Relaxed point defects in Sr4GeTe2 (I-42d)

Each is one defect in a periodic cell, named by the atoms that it adds and removes. Nearby atoms may have rearranged, and its site needn't be the most stable one. Unless it was free, the lattice is the bulk crystal's, which may come from another functional.

One Te vacancy (Ge10Sr40Te19), relaxed in r2SCAN+rVV10:
69
Lattice="-9.737 9.737 0 9.737 0 -10.009 -34.0796 4.8685 5.0045" pbc="T T T"
Sr 6.699 0.644 -9.578
Te 3.775 2.444 -8.75
Te -3.784 7.309 -8.75
Sr -3.029 4.229 -7.949
Sr -6.696 5.5 -7.942
Ge -0.002 4.872 -7.505
Sr 0.641 1.844 -7.072
Sr -10.372 7.885 -7.092
Sr -18.836 11.565 -7.079
Te -21.912 10.796 -6.255
Te -12.165 10.809 -6.278
Te -17.03 8.656 -6.249
Te -7.311 8.665 -6.239
Sr -5.499 1.834 -5.451
Sr -23.759 7.915 -5.452
Sr -13.951 7.899 -5.443
Sr -4.241 7.899 -5.438
Sr -24.981 11.577 -5.445
Ge -24.329 4.882 -4.986
Ge -14.587 4.865 -5.009
Ge -4.875 4.87 -5.009
Sr -1.845 4.235 -4.568
Sr -17.587 5.519 -4.561
Sr -7.914 5.494 -4.575
Sr -11.574 4.186 -4.543
Sr -21.254 4.448 -4.503
Te -8.656 2.407 -3.764
Te 1.068 2.429 -3.755
Te -10.815 7.288 -3.755
Te -28.132 12.193 -3.746
Sr -21.254 10.16 -3.001
Sr -31.066 10.416 -2.97
Sr -11.566 10.368 -2.955
Sr -27.397 9.114 -2.927
Sr -17.586 9.082 -2.934
Sr -7.898 9.089 -2.891
Ge -24.333 9.722 -2.524
Ge -14.585 9.737 -2.497
Sr -15.227 3.024 -2.068
Sr -5.519 3.031 -2.072
Sr -13.947 6.7 -2.061
Sr -34.723 12.768 -2.058
Sr -23.761 6.692 -2.05
Te -7.31 5.94 -1.266
Te -31.652 13.541 -1.252
Te -12.167 3.785 -1.244
Te -26.814 5.941 -1.239
Te -17.023 5.945 -1.248
Sr -9.104 3.02 -0.461
Sr -20.118 6.697 -0.487
Sr -29.87 6.726 -0.407
Sr -10.362 6.707 -0.427
Sr -28.571 12.778 -0.433
Ge -19.467 9.708 -0.058
Ge -29.207 9.749 0.007
Sr -26.18 9.099 0.447
Sr -16.438 9.096 0.448
Sr -32.243 10.37 0.432
Sr -22.498 10.376 0.39
Te -15.676 2.431 1.244
Te -23.268 7.308 1.251
Te -35.166 12.175 1.254
Sr -22.502 4.238 2.071
Sr -26.179 5.513 2.071
Ge -19.468 4.859 2.491
Ge -29.214 4.896 2.566
Sr -29.86 7.905 2.998
Sr -38.326 11.585 2.962
Te -36.546 8.672 3.754
